Relaxed structures from a DFT study of these cases:
- MoOCl4 adsorbed on a full inhibitor layer of ethanol (bound by EtOH + OH* → C2H5O* + H2O; 3.4 per nm²) on amorphous SiO2 with 4.1 OH per nm²
- the reaction [C2H5O]* + MoOCl4 → Cl* + [C2H5O]MoOCl3 at a full inhibitor layer of ethanol (bound by EtOH + OH* → C2H5O* + H2O; 3.4 per nm²) on amorphous SiO2 with 4.1 OH per nm²
- the reaction O-H* + MoOCl4 → O-MoOCl3* + HCl at a full inhibitor layer of ethanol (bound by EtOH + OH* → C2H5O* + H2O; 3.4 per nm²) on amorphous SiO2 with 4.1 OH per nm²
- MoOCl4 adsorbed on a full inhibitor layer of ethanol (bound by EtOH + OH* → C2H5O* + H2O; 3.4 per nm²), less one molecule per cell, on amorphous SiO2 with 4.1 OH per nm²
- the reaction O-H* + MoOCl4 → O-MoOCl3* + HCl at a full inhibitor layer of ethanol (bound by EtOH + OH* → C2H5O* + H2O; 3.4 per nm²), less one molecule per cell, on amorphous SiO2 with 4.1 OH per nm²
- the reaction [C2H5O]* + MoOCl4 → Cl* + [C2H5O]MoOCl3 at a full inhibitor layer of ethanol (bound by EtOH + OH* → C2H5O* + H2O; 3.4 per nm²), less one molecule per cell, on amorphous SiO2 with 4.1 OH per nm²

They can include metastable forms and reference structures, such as a clean host or a free molecule. Learned potentials proposed many of the starting structures, and made any amorphous part.

A slab (C10Cl3H31MoO61Si29), relaxed in r2SCAN+rVV10 with the first 34 atoms held:
135
Lattice="12.0481 0 0 -0.1842 12.0409 0 0 0 27.5" pbc="T T F"
H 6.495 8.504 6
H 1.397 2.37 6.221
H 5.891 4.253 6.189
H 11.44 11.547 6.235
O 0.269 11.591 6.618
O 0.771 2.226 6.933
O 8.161 3.645 7.092
H 10.633 4.226 7.212
Si 6.606 3.958 7.436
Si 6.571 8.685 7.449
Si 0.771 0.764 7.654
O 7.192 10.182 7.743
H 2.94 4.14 7.884
Si 9.444 3.98 8.027
O 5.941 2.668 8.148
O 7.549 7.546 8.092
O 5.076 8.57 8.086
O 2.237 0.405 8.21
O 6.488 5.182 8.481
O 9.145 0.083 8.704
O 11.695 0.874 8.784
O 9.067 5.368 8.81
O 3.884 10.753 8.875
O 9.703 2.679 8.951
Si 7.654 6.183 8.968
Si 7.948 10.878 9
Si 3.326 0.06 9.347
Si 10.2 1.178 9.301
Si 4.285 9.267 9.312
O 8.806 9.659 9.647
O 2.968 8.441 9.835
O 6.863 11.426 10.101
O 5.329 9.28 10.562
O 2.308 11.819 10.685
Si 3.012 4.305 9.33
O 3.004 5.9 9.472
O 4.465 1.168 9.66
Si 5.358 2.518 9.662
O 4.379 3.752 9.985
O 1.802 3.612 10.158
O 7.333 6.399 10.544
Si 2.839 7.028 10.584
O 6.528 2.632 10.786
O 10.334 1.095 10.904
Si 9.207 9.463 11.211
O 1.392 6.798 11.291
O 11.726 3.287 11.538
O 10.701 9.981 11.471
O 4.116 7.041 11.596
O 9.036 3.189 11.732
Si 1.292 3.331 11.669
O 9.004 7.948 11.718
Si 7.124 11.478 11.711
Si 10.444 2.377 11.901
Si 4.965 8.409 11.914
Si 7.6 2.463 11.989
Si 7.666 7.063 11.977
Si 1.998 0.303 12.128
O 7.906 0.879 12.088
O 8.215 10.373 12.084
O 1.957 1.94 12.219
O 0.31 11.838 12.333
O 6.403 7.965 12.484
O 1.676 4.594 12.657
O 5.894 11.215 12.727
Si 1.161 6.147 12.765
Si 11.395 10.631 12.777
O 3.974 9.266 12.864
O 7.951 6.011 13.187
O 2.743 11.64 13.261
O 10.701 1.87 13.399
O 11.713 6.149 13.409
O 0.24 9.407 13.355
O 7.125 2.884 13.48
O 1.94 7.223 13.721
O 10.314 11.294 13.8
Si 3.374 10.308 13.952
Si 1.154 8.524 14.356
Si 5.956 11.324 14.369
Si 10.243 0.736 14.462
Si 8.259 6.463 14.73
O 9.689 7.229 14.717
O 6.137 0.841 14.76
Si 7.314 1.945 14.816
H 5.135 7.733 14.781
O 8.734 1.156 14.88
Si 11.186 6.673 14.881
O 2.293 9.529 14.891
O 4.559 10.741 14.94
H 0.507 4.147 15.039
H 5.576 6.034 14.952
O 7.21 10.525 14.973
H 1.049 1.221 15.148
O 7.095 7.429 15.274
C 5.72 7.033 15.382
O 0.115 7.868 15.414
H 0.482 11.547 15.387
H 5.074 3.192 15.598
C 0.512 0.514 15.793
O 11.167 0.828 15.782
O 8.425 5.224 15.796
O 11.203 5.431 15.948
C 0.315 4.549 16.038
H 1.946 5.988 15.961
O 7.056 2.815 16.142
H 9.433 10.035 16.289
C 7.314 10.345 16.408
C 5.732 3.262 16.473
C 1.533 5.226 16.622
H 7.035 9.314 16.613
H -0.002 3.725 16.671
H 5.817 4.317 16.744
H 2.305 4.467 16.779
C 5.265 7.075 16.823
H 8.976 11.665 16.835
H 4.234 6.72 16.893
C 8.719 10.609 16.883
H 6.605 11.007 16.921
H 2.089 0.335 17.234
C 1.025 0.582 17.211
H 5.297 8.094 17.21
H 5.077 1.405 17.34
Cl 9.817 2.882 17.299
Mo 9.105 5.019 17.55
H 5.892 6.447 17.457
H 0.887 1.581 17.626
C 5.186 2.453 17.625
H 1.294 5.681 17.583
Cl 9.176 7.338 17.745
H 0.305 11.913 17.842
H 4.207 2.833 17.927
H 8.812 10.29 17.923
H 5.858 2.519 18.481
O 7.74 4.749 18.45
Cl 10.775 5.144 19.185

A slab (C10H32O60Si29), relaxed in r2SCAN+rVV10 with the first 34 atoms held:
131
Lattice="12.0481 0 0 -0.1842 12.0409 0 0 0 27.5" pbc="T T F"
H 6.495 8.504 6
H 1.397 2.37 6.221
H 5.891 4.253 6.189
H 11.44 11.547 6.235
O 0.269 11.591 6.618
O 0.771 2.226 6.933
O 8.161 3.645 7.092
H 10.633 4.226 7.212
Si 6.606 3.958 7.436
Si 6.571 8.685 7.449
Si 0.771 0.764 7.654
O 7.192 10.182 7.743
H 2.94 4.14 7.884
Si 9.444 3.98 8.027
O 5.941 2.668 8.148
O 7.549 7.546 8.092
O 5.076 8.57 8.086
O 2.237 0.405 8.21
O 6.488 5.182 8.481
O 9.145 0.083 8.704
O 11.695 0.874 8.784
O 9.067 5.368 8.81
O 3.884 10.753 8.875
O 9.703 2.679 8.951
Si 7.654 6.183 8.968
Si 7.948 10.878 9
Si 3.326 0.06 9.347
Si 10.2 1.178 9.301
Si 4.285 9.267 9.312
O 8.806 9.659 9.647
O 2.968 8.441 9.835
O 6.863 11.426 10.101
O 5.329 9.28 10.562
O 2.308 11.819 10.685
Si 3.011 4.29 9.328
O 3.003 5.886 9.457
O 4.466 1.165 9.66
Si 5.36 2.515 9.659
O 4.378 3.746 9.99
O 1.802 3.578 10.146
O 7.303 6.466 10.512
Si 2.848 7.019 10.565
O 6.543 2.628 10.764
O 10.34 1.098 10.906
Si 9.187 9.487 11.221
O 1.397 6.788 11.263
O 10.666 10.027 11.52
O 11.735 3.274 11.566
O 4.131 7.021 11.572
Si 1.304 3.304 11.664
O 9.01 7.971 11.734
Si 7.09 11.494 11.716
O 9.035 3.174 11.766
Si 10.446 2.366 11.926
Si 4.977 8.385 11.91
Si 7.587 2.462 11.991
Si 7.682 7.067 11.952
Si 2.009 0.277 12.142
O 7.908 0.88 12.089
O 8.159 10.362 12.097
O 1.961 1.914 12.228
O 0.328 11.802 12.385
O 6.407 7.931 12.518
O 1.723 4.577 12.624
Si 1.175 6.118 12.726
O 5.839 11.284 12.721
Si 11.376 10.633 12.839
O 3.989 9.224 12.872
O 8.027 5.904 12.996
O 2.757 11.599 13.265
O 10.73 1.837 13.415
O 7.018 2.886 13.446
O 11.726 6.079 13.359
O 0.158 9.373 13.437
O 1.926 7.203 13.694
O 10.319 11.305 13.887
Si 3.383 10.261 13.958
H 5.691 5.781 14.182
Si 1.124 8.47 14.373
Si 5.943 11.378 14.375
Si 10.202 0.763 14.507
Si 8.493 5.736 14.541
O 9.122 4.244 14.701
H 8.724 9.335 14.664
O 6.117 0.879 14.812
Si 7.281 2.009 14.812
H 0.447 3.718 14.794
H 7.1 8.658 14.799
O 8.695 1.206 14.856
Si 11.278 6.449 14.902
O 9.701 6.787 14.916
O 2.278 9.484 14.88
O 4.583 10.695 14.935
O 7.267 10.721 14.972
H 0.776 0.095 15.217
C 7.778 9.409 15.205
H 9.889 4.224 15.293
C 5.87 5.833 15.261
O 0.115 7.729 15.421
H 2.147 5.412 15.538
O 7.259 6.112 15.506
H 5.252 7.895 15.474
H 5.644 4.854 15.689
H 3.969 6.71 15.707
C 0.43 4.129 15.808
O 11.023 0.904 15.894
O 11.474 5.161 15.876
C 5.024 6.913 15.892
O 7.052 2.938 16.105
C 0.227 0.26 16.153
H 2.515 3.815 16.184
C 1.793 4.634 16.216
H 11.294 10.301 16.295
H 0.084 3.34 16.477
C 7.986 9.21 16.687
H 0.821 0.955 16.752
H 8.431 8.233 16.871
C -0.164 10.999 16.892
H 5.188 6.954 16.971
H 8.855 2.832 17.118
H 8.647 9.984 17.082
H 0.798 10.534 17.116
H 1.769 5.042 17.227
H 7.033 9.264 17.219
C 7.779 2.822 17.33
H 7.545 1.859 17.798
H 7.637 4.922 17.761
H 11.355 11.177 17.83
C 7.396 3.969 18.233
H 6.325 3.948 18.441
H 7.933 3.896 19.18

A slab (C10Cl4H32MoO61Si29), relaxed in r2SCAN+rVV10 with the first 34 atoms held:
137
Lattice="12.0481 0 0 -0.1842 12.0409 0 0 0 27.5" pbc="T T F"
H 6.495 8.504 6
H 1.397 2.37 6.221
H 5.891 4.253 6.189
H 11.44 11.547 6.235
O 0.269 11.591 6.618
O 0.771 2.226 6.933
O 8.161 3.645 7.092
H 10.633 4.226 7.212
Si 6.606 3.958 7.436
Si 6.571 8.685 7.449
Si 0.771 0.764 7.654
O 7.192 10.182 7.743
H 2.94 4.14 7.884
Si 9.444 3.98 8.027
O 5.941 2.668 8.148
O 7.549 7.546 8.092
O 5.076 8.57 8.086
O 2.237 0.405 8.21
O 6.488 5.182 8.481
O 9.145 0.083 8.704
O 11.695 0.874 8.784
O 9.067 5.368 8.81
O 3.884 10.753 8.875
O 9.703 2.679 8.951
Si 7.654 6.183 8.968
Si 7.948 10.878 9
Si 3.326 0.06 9.347
Si 10.2 1.178 9.301
Si 4.285 9.267 9.312
O 8.806 9.659 9.647
O 2.968 8.441 9.835
O 6.863 11.426 10.101
O 5.329 9.28 10.562
O 2.308 11.819 10.685
Si 3.014 4.306 9.335
O 2.997 5.899 9.484
O 4.467 1.168 9.662
Si 5.364 2.516 9.665
O 4.385 3.751 9.987
O 1.808 3.615 10.174
O 7.31 6.467 10.513
Si 2.844 7.031 10.597
O 6.54 2.623 10.789
O 10.351 1.099 10.904
Si 9.201 9.473 11.206
O 1.414 6.8 11.336
O 10.699 10.009 11.404
O 11.748 3.275 11.582
O 4.134 7.037 11.595
Si 1.314 3.332 11.691
O 9.028 7.963 11.734
Si 7.11 11.486 11.714
O 9.056 3.17 11.763
Si 10.465 2.362 11.925
Si 4.989 8.397 11.92
Si 7.613 2.451 11.995
Si 7.694 7.062 11.956
Si 2.019 0.309 12.132
O 7.944 0.869 12.079
O 8.179 10.352 12.085
O 1.998 1.946 12.231
O 0.314 11.879 12.328
O 6.423 7.935 12.517
O 1.701 4.586 12.686
Si 11.434 10.625 12.698
O 5.866 11.3 12.732
Si 1.163 6.132 12.803
O 4.009 9.252 12.881
O 8.037 5.885 12.989
O 0.339 9.42 13.197
O 2.764 11.634 13.253
O 10.751 1.799 13.412
O 11.704 6.121 13.418
O 7.106 2.85 13.481
O 10.29 11.21 13.718
O 1.914 7.203 13.79
Si 3.393 10.302 13.953
H 5.702 5.749 14.152
Si 1.137 8.559 14.313
Si 10.227 0.634 14.392
Si 5.967 11.368 14.389
Si 8.511 5.731 14.536
H 8.507 9.08 14.643
H 3.209 2.435 14.675
O 9.234 4.279 14.66
Si 7.372 1.965 14.836
O 6.186 0.863 14.853
O 8.773 1.107 14.869
Si 11.245 6.628 14.922
O 9.647 6.856 14.891
H 6.825 8.636 14.945
O 2.283 9.545 14.874
O 4.586 10.734 14.938
O 7.272 10.664 14.975
H 0.777 2.813 15.149
C 5.888 5.683 15.229
O -0.033 8.03 15.297
C 7.629 9.307 15.25
H 9.617 4.06 15.522
H 5.735 4.647 15.535
O 7.256 6.03 15.504
H 5.063 7.643 15.648
C 2.813 2.256 15.677
H 1.777 4.162 15.724
H 2.597 1.193 15.781
H 3.929 6.304 15.825
C 1.565 3.098 15.851
Cl 11.499 0.451 16.006
C 4.966 6.609 15.986
O 7.215 2.897 16.135
O 11.705 5.562 16.051
H 3.575 2.532 16.407
C 7.93 9.158 16.721
H 8.218 8.128 16.933
H 8.744 9.823 17.016
H 5.179 6.578 17.056
O 1.057 2.956 17.17
H 6.02 1.678 17.319
H 0.885 6.689 17.285
H 7.049 9.401 17.319
C 6.858 2.374 17.43
C 0.022 6.023 17.374
H 10.656 7.649 17.584
Cl 10.202 3.183 17.679
H 7.713 1.822 17.833
H 5.617 4.057 17.946
H 0.332 5.137 17.921
H 10.054 6.07 18.132
C 10.93 6.718 18.083
C 6.492 3.527 18.329
H 7.32 4.234 18.399
Mo 0.099 2.14 18.494
Cl 1.673 0.45 18.577
H 11.232 6.963 19.103
H 6.26 3.16 19.33
Cl 10.681 0.623 19.429
O 0.471 3.071 19.815

A slab (C8ClH27O59Si29), relaxed in r2SCAN+rVV10 with the first 34 atoms held:
124
Lattice="12.0481 0 0 -0.1842 12.0409 0 0 0 27.5" pbc="T T F"
H 6.495 8.504 6
H 1.397 2.37 6.221
H 5.891 4.253 6.189
H 11.44 11.547 6.235
O 0.269 11.591 6.618
O 0.771 2.226 6.933
O 8.161 3.645 7.092
H 10.633 4.226 7.212
Si 6.606 3.958 7.436
Si 6.571 8.685 7.449
Si 0.771 0.764 7.654
O 7.192 10.182 7.743
H 2.94 4.14 7.884
Si 9.444 3.98 8.027
O 5.941 2.668 8.148
O 7.549 7.546 8.092
O 5.076 8.57 8.086
O 2.237 0.405 8.21
O 6.488 5.182 8.481
O 9.145 0.083 8.704
O 11.695 0.874 8.784
O 9.067 5.368 8.81
O 3.884 10.753 8.875
O 9.703 2.679 8.951
Si 7.654 6.183 8.968
Si 7.948 10.878 9
Si 3.326 0.06 9.347
Si 10.2 1.178 9.301
Si 4.285 9.267 9.312
O 8.806 9.659 9.647
O 2.968 8.441 9.835
O 6.863 11.426 10.101
O 5.329 9.28 10.562
O 2.308 11.819 10.685
Si 3.009 4.295 9.329
O 3.009 5.892 9.455
O 4.467 1.165 9.659
Si 5.356 2.516 9.658
O 4.378 3.747 9.988
O 1.802 3.596 10.156
O 7.304 6.469 10.511
Si 2.856 7.02 10.568
O 6.533 2.625 10.772
O 10.335 1.093 10.905
Si 9.188 9.485 11.22
O 1.412 6.795 11.274
O 11.728 3.273 11.547
O 10.665 10.03 11.516
O 4.141 7.021 11.572
O 9.03 3.176 11.747
Si 1.296 3.311 11.672
O 9.012 7.97 11.737
Si 7.091 11.491 11.715
Si 10.441 2.372 11.907
Si 4.98 8.387 11.912
Si 7.588 2.458 11.986
Si 7.682 7.066 11.954
Si 2.009 0.283 12.141
O 7.914 0.877 12.087
O 8.161 10.361 12.097
O 1.961 1.92 12.22
O 0.322 11.817 12.378
O 6.412 7.935 12.52
O 1.684 4.58 12.643
Si 1.159 6.125 12.731
O 5.843 11.288 12.726
Si 11.394 10.628 12.826
O 3.989 9.224 12.874
O 8.02 5.895 12.991
O 11.679 6.158 13.294
O 2.756 11.597 13.259
O 10.717 1.84 13.4
O 0.194 9.374 13.397
O 7.045 2.869 13.457
O 1.911 7.183 13.729
O 10.329 11.287 13.887
Si 3.377 10.263 13.958
H 5.71 5.783 14.154
Si 1.126 8.477 14.373
Si 5.945 11.357 14.381
Si 10.213 0.746 14.465
Si 8.511 5.687 14.525
H 8.571 9.178 14.537
O 9.192 4.214 14.634
O 6.142 0.854 14.841
Si 7.305 1.98 14.81
Si 11.272 6.492 14.849
O 8.71 1.148 14.857
O 9.684 6.773 14.908
H 6.94 8.623 14.924
O 2.281 9.483 14.885
O 4.579 10.691 14.937
O 7.259 10.675 14.975
H 10.049 4.171 15.083
C 5.886 5.721 15.233
C 7.715 9.341 15.196
O 0.071 7.781 15.41
O 7.273 5.991 15.511
H 5.672 4.701 15.553
H 5.191 7.733 15.642
O 11.662 5.161 15.702
H 3.963 6.475 15.782
C 5.013 6.708 15.971
O 7.113 2.937 16.085
Cl 11.341 0.951 16.157
C 8.11 9.188 16.644
H 8.483 8.179 16.817
H 8.892 9.905 16.902
H 5.195 6.657 17.046
C 11.864 5.108 17.125
H 0.349 4.176 17.314
H 7.251 9.359 17.296
C 7.348 2.539 17.435
H 0.461 5.94 17.422
H 6.82 1.601 17.643
H 8.421 2.355 17.572
H 9.906 4.317 17.56
H 10.016 6.079 17.698
C 10.549 5.142 17.873
H 7.364 4.582 18.095
H 5.791 3.788 18.23
C 6.866 3.644 18.345
H 10.727 5.047 18.946
H 7.074 3.398 19.388

A molecule (C2Cl3H5MoO2), relaxed in r2SCAN+rVV10:
13
C2Cl3H5MoO2
C -1.807 0.773 -1.06
C -0.636 0.777 -0.109
O 0.039 -0.464 -0.161
H -2.515 -0.011 -0.797
H -1.47 0.615 -2.084
H -2.32 1.735 -1.009
H 0.095 1.558 -0.358
H -0.95 0.93 0.933
Mo 1.542 -1.167 0.658
O 1.565 -2.691 0.006
Cl 2.746 0.315 -0.639
Cl 0.309 -1.112 2.609
Cl 3.402 -1.257 2.012

A slab (C8Cl4H28MoO61Si29), relaxed in r2SCAN+rVV10 with the first 34 atoms held:
131
Lattice="12.0481 0 0 -0.1842 12.0409 0 0 0 27.5" pbc="T T F"
H 6.495 8.504 6
H 1.397 2.37 6.221
H 5.891 4.253 6.189
H 11.44 11.547 6.235
O 0.269 11.591 6.618
O 0.771 2.226 6.933
O 8.161 3.645 7.092
H 10.633 4.226 7.212
Si 6.606 3.958 7.436
Si 6.571 8.685 7.449
Si 0.771 0.764 7.654
O 7.192 10.182 7.743
H 2.94 4.14 7.884
Si 9.444 3.98 8.027
O 5.941 2.668 8.148
O 7.549 7.546 8.092
O 5.076 8.57 8.086
O 2.237 0.405 8.21
O 6.488 5.182 8.481
O 9.145 0.083 8.704
O 11.695 0.874 8.784
O 9.067 5.368 8.81
O 3.884 10.753 8.875
O 9.703 2.679 8.951
Si 7.654 6.183 8.968
Si 7.948 10.878 9
Si 3.326 0.06 9.347
Si 10.2 1.178 9.301
Si 4.285 9.267 9.312
O 8.806 9.659 9.647
O 2.968 8.441 9.835
O 6.863 11.426 10.101
O 5.329 9.28 10.562
O 2.308 11.819 10.685
Si 3.008 4.294 9.33
O 3.006 5.888 9.474
O 4.468 1.164 9.659
Si 5.358 2.515 9.66
O 4.377 3.745 9.989
O 1.798 3.584 10.144
O 7.3 6.46 10.513
Si 2.849 7.026 10.577
O 6.531 2.626 10.781
O 10.339 1.094 10.902
Si 9.187 9.475 11.22
O 1.401 6.807 11.28
O 11.721 3.282 11.546
O 10.668 10.008 11.511
O 4.127 7.04 11.59
Si 1.288 3.312 11.66
O 9.012 7.957 11.728
Si 7.102 11.487 11.716
O 9.033 3.172 11.75
Si 10.445 2.363 11.917
Si 4.98 8.4 11.923
Si 7.596 2.448 11.986
Si 7.677 7.068 11.953
Si 1.986 0.285 12.127
O 7.929 0.872 12.07
O 8.163 10.354 12.095
O 1.944 1.921 12.219
O 0.305 11.807 12.34
O 6.413 7.939 12.518
O 1.697 4.582 12.622
Si 1.163 6.124 12.734
O 5.864 11.304 12.748
Si 11.392 10.615 12.818
O 4.01 9.252 12.896
O 7.995 5.897 13.003
O 11.703 6.132 13.339
O 2.715 11.601 13.256
O 10.738 1.819 13.396
O 0.209 9.365 13.383
O 7.061 2.838 13.469
O 1.924 7.181 13.727
H 5.2 5.769 13.931
O 10.365 11.275 13.897
Si 3.354 10.283 13.964
Si 1.128 8.47 14.368
Si 5.915 11.351 14.395
Si 10.261 0.738 14.5
O 9.303 4.147 14.541
Si 8.586 5.598 14.476
O 8.728 1.108 14.844
Si 7.346 1.953 14.821
O 6.188 0.834 14.906
Si 11.273 6.482 14.893
O 9.678 6.75 14.868
O 2.276 9.478 14.889
O 7.117 10.418 14.93
C 5.047 6.032 14.979
H 4.263 6.792 15.027
O 4.506 10.788 14.955
H 6.664 7.461 15.09
H 0.902 0.31 15.155
H 10.05 4.085 15.157
H 2.176 4.917 15.348
O 0.083 7.776 15.415
H 1.335 3.365 15.481
H 4.701 5.146 15.513
O 7.355 5.547 15.537
C 6.318 6.555 15.599
O 11.088 0.928 15.87
H 7.17 3.896 15.947
O 11.513 5.205 15.859
C 1.688 4.232 16.044
C 0.371 0.455 16.106
O 7.159 2.923 16.125
H 8.834 8.775 16.118
C 7.238 10.199 16.351
H 9.368 10.441 16.383
H 11.723 10.414 16.368
H 0.893 1.246 16.648
H 6.182 6.787 16.656
H 6.472 9.478 16.655
C 8.622 9.697 16.662
H 2.439 3.897 16.764
C 0.541 4.901 16.763
H 7.042 11.136 16.887
C 0.17 11.219 16.914
H 1.191 10.905 17.139
H 0.862 5.824 17.254
H 0.111 4.243 17.52
H 8.715 9.503 17.732
H 11.683 11.374 17.852
Cl 8.689 1.039 18.126
Cl 5.467 1.209 18.103
Cl 8.859 4.257 18.275
Cl 5.625 4.422 18.292
Mo 7.163 2.7 18.56
O 7.156 2.63 20.211

A slab (C8Cl4H28MoO61Si29), relaxed in r2SCAN+rVV10 with the first 34 atoms held:
131
Lattice="12.0481 0 0 -0.1842 12.0409 0 0 0 27.5" pbc="T T F"
H 6.495 8.504 6
H 1.397 2.37 6.221
H 5.891 4.253 6.189
H 11.44 11.547 6.235
O 0.269 11.591 6.618
O 0.771 2.226 6.933
O 8.161 3.645 7.092
H 10.633 4.226 7.212
Si 6.606 3.958 7.436
Si 6.571 8.685 7.449
Si 0.771 0.764 7.654
O 7.192 10.182 7.743
H 2.94 4.14 7.884
Si 9.444 3.98 8.027
O 5.941 2.668 8.148
O 7.549 7.546 8.092
O 5.076 8.57 8.086
O 2.237 0.405 8.21
O 6.488 5.182 8.481
O 9.145 0.083 8.704
O 11.695 0.874 8.784
O 9.067 5.368 8.81
O 3.884 10.753 8.875
O 9.703 2.679 8.951
Si 7.654 6.183 8.968
Si 7.948 10.878 9
Si 3.326 0.06 9.347
Si 10.2 1.178 9.301
Si 4.285 9.267 9.312
O 8.806 9.659 9.647
O 2.968 8.441 9.835
O 6.863 11.426 10.101
O 5.329 9.28 10.562
O 2.308 11.819 10.685
Si 3.011 4.296 9.33
O 3.015 5.892 9.469
O 4.469 1.164 9.659
Si 5.359 2.515 9.661
O 4.378 3.744 9.99
O 1.8 3.596 10.153
O 7.301 6.46 10.514
Si 2.854 7.025 10.577
O 6.53 2.624 10.784
O 10.339 1.095 10.902
Si 9.192 9.474 11.218
O 1.408 6.798 11.28
O 11.723 3.282 11.544
O 10.676 10.006 11.496
O 4.132 7.04 11.589
O 9.033 3.174 11.749
Si 1.29 3.315 11.667
O 9.016 7.956 11.729
Si 7.105 11.485 11.716
Si 10.446 2.366 11.915
Si 4.983 8.401 11.924
Si 7.598 2.447 11.987
Si 7.68 7.068 11.953
Si 1.991 0.287 12.13
O 7.93 0.871 12.072
O 8.169 10.354 12.093
O 1.95 1.924 12.221
O 0.307 11.815 12.34
O 6.417 7.941 12.518
O 1.688 4.58 12.642
Si 1.161 6.125 12.738
O 5.868 11.3 12.749
Si 11.396 10.617 12.805
O 4.01 9.251 12.898
O 7.998 5.896 13.004
O 11.694 6.148 13.327
O 2.721 11.604 13.259
O 10.739 1.822 13.394
O 0.22 9.37 13.366
O 7.066 2.834 13.472
O 1.922 7.182 13.733
H 5.234 5.684 13.875
O 10.353 11.269 13.873
Si 3.358 10.285 13.967
Si 1.127 8.477 14.363
Si 5.925 11.345 14.398
Si 10.26 0.729 14.485
O 9.315 4.151 14.54
Si 8.588 5.598 14.478
O 8.733 1.101 14.848
Si 7.352 1.948 14.825
O 6.193 0.828 14.91
C 5.049 5.942 14.919
Si 11.272 6.495 14.884
H 4.235 6.67 14.95
O 9.675 6.755 14.871
O 2.275 9.483 14.891
O 7.136 10.418 14.919
O 4.516 10.78 14.958
H 6.614 7.427 15.056
H 10.061 4.083 15.157
H 1.033 1.147 15.253
H 4.729 5.042 15.448
O 0.072 7.795 15.407
H 2.221 5.033 15.537
O 7.357 5.54 15.538
C 6.285 6.514 15.565
H 0.394 11.53 15.689
O 11.111 0.897 15.847
H 1.493 3.439 15.788
O 11.553 5.214 15.834
H 7.18 3.891 15.949
C 0.446 0.545 15.958
H 8.974 8.883 16.024
O 7.169 2.917 16.129
C 1.745 4.383 16.274
C 7.287 10.178 16.334
H 9.404 10.557 16.412
H 6.116 6.751 16.617
H 6.572 9.401 16.625
C 8.702 9.751 16.626
C 0.509 5.032 16.85
H 7.035 11.087 16.894
H 2.469 4.183 17.066
H 0.741 6.001 17.298
C 0.899 0.785 17.376
H 1.96 0.549 17.48
H 0.048 4.404 17.615
H 0.747 1.83 17.652
H 8.796 9.49 17.682
H 0.33 0.163 18.067
Cl 8.694 1.032 18.123
Cl 5.472 1.219 18.106
Cl 8.888 4.246 18.266
Cl 5.649 4.432 18.294
Mo 7.179 2.701 18.563
O 7.176 2.632 20.214

A slab (C8H28O60Si29), relaxed in r2SCAN+rVV10 with the first 34 atoms held:
125
Lattice="12.0481 0 0 -0.1842 12.0409 0 0 0 25" pbc="T T F"
H 6.495 8.504 6
H 1.397 2.37 6.221
H 5.891 4.253 6.189
H 11.44 11.547 6.235
O 0.269 11.591 6.618
O 0.771 2.226 6.933
O 8.161 3.645 7.092
H 10.633 4.226 7.212
Si 6.606 3.958 7.436
Si 6.571 8.685 7.449
Si 0.771 0.764 7.654
O 7.192 10.182 7.744
H 2.94 4.14 7.884
Si 9.444 3.98 8.027
O 5.941 2.668 8.148
O 7.549 7.546 8.092
O 5.076 8.57 8.086
O 2.237 0.405 8.21
O 6.488 5.182 8.481
O 9.145 0.083 8.704
O 11.695 0.874 8.784
O 9.067 5.368 8.81
O 3.884 10.753 8.875
O 9.703 2.679 8.951
Si 7.654 6.183 8.968
Si 7.948 10.878 9.001
Si 3.326 0.06 9.347
Si 10.2 1.178 9.301
Si 4.285 9.267 9.312
O 8.806 9.659 9.647
O 2.968 8.441 9.835
O 6.863 11.426 10.101
O 5.329 9.28 10.562
O 2.308 11.819 10.685
Si 3.015 4.291 9.329
O 3.019 5.888 9.458
O 4.469 1.163 9.659
Si 5.366 2.512 9.667
O 4.38 3.741 9.992
O 1.798 3.589 10.145
O 7.311 6.436 10.527
Si 2.855 7.02 10.565
O 6.534 2.621 10.796
O 10.344 1.101 10.904
Si 9.195 9.465 11.214
O 1.402 6.786 11.257
O 10.683 9.99 11.488
O 11.725 3.281 11.569
O 4.129 7.032 11.582
Si 1.295 3.31 11.661
O 9.005 7.949 11.719
Si 7.111 11.478 11.714
O 9.031 3.178 11.787
Si 10.441 2.363 11.924
Si 4.966 8.404 11.916
Si 7.593 2.437 12.013
Si 7.658 7.078 11.963
Si 1.995 0.282 12.133
O 7.941 0.862 12.065
O 8.182 10.353 12.088
O 1.945 1.918 12.221
O 0.315 11.797 12.348
O 6.402 7.97 12.505
O 1.712 4.576 12.628
Si 1.18 6.122 12.719
O 5.874 11.277 12.74
O 3.962 9.259 12.849
Si 11.394 10.6 12.801
O 7.953 5.972 13.099
O 11.721 6.112 13.333
O 2.735 11.619 13.268
O 10.71 1.831 13.415
O 0.205 9.347 13.374
O 7.07 2.795 13.501
O 1.945 7.191 13.691
O 10.342 11.262 13.851
Si 3.357 10.279 13.951
H 4.819 6.359 14.28
Si 1.146 8.467 14.351
Si 5.936 11.3 14.388
Si 10.232 0.708 14.484
H 0.154 3.761 14.678
Si 8.359 6.111 14.666
Si 11.24 6.541 14.845
O 9.707 7.021 14.797
O 6.148 0.777 14.911
O 8.713 1.073 14.858
Si 7.303 1.901 14.868
O 2.271 9.492 14.881
O 7.171 10.405 14.897
O 4.537 10.706 14.944
H 1.002 1.146 15.184
O 8.735 4.63 15.245
C 4.817 6.751 15.298
H 4.802 7.842 15.256
O 0.133 7.754 15.408
H 1.974 5.276 15.534
O 7.225 6.837 15.538
H 0.385 11.508 15.549
H 9.635 4.622 15.628
C 0.16 4.119 15.712
O 11.104 0.856 15.843
O 11.296 5.236 15.821
H 3.902 6.416 15.79
C 0.443 0.505 15.881
H 9.222 9.184 15.961
H 2.209 3.617 16.075
H 6.076 5.181 16.077
C 6.02 6.275 16.075
O 7.11 2.791 16.191
H 7.675 3.582 16.155
C 1.553 4.486 16.159
H 11.783 3.33 16.334
C 7.312 10.096 16.299
H 6.754 9.176 16.491
C 8.77 9.911 16.635
H 9.317 10.852 16.563
H 6.874 10.9 16.904
H 5.963 6.605 17.116
H 1.553 4.828 17.195
H 2.015 0.36 17.329
C 0.966 0.659 17.288
H 0.888 1.694 17.624
H 8.865 9.541 17.659
H 0.396 0.033 17.974
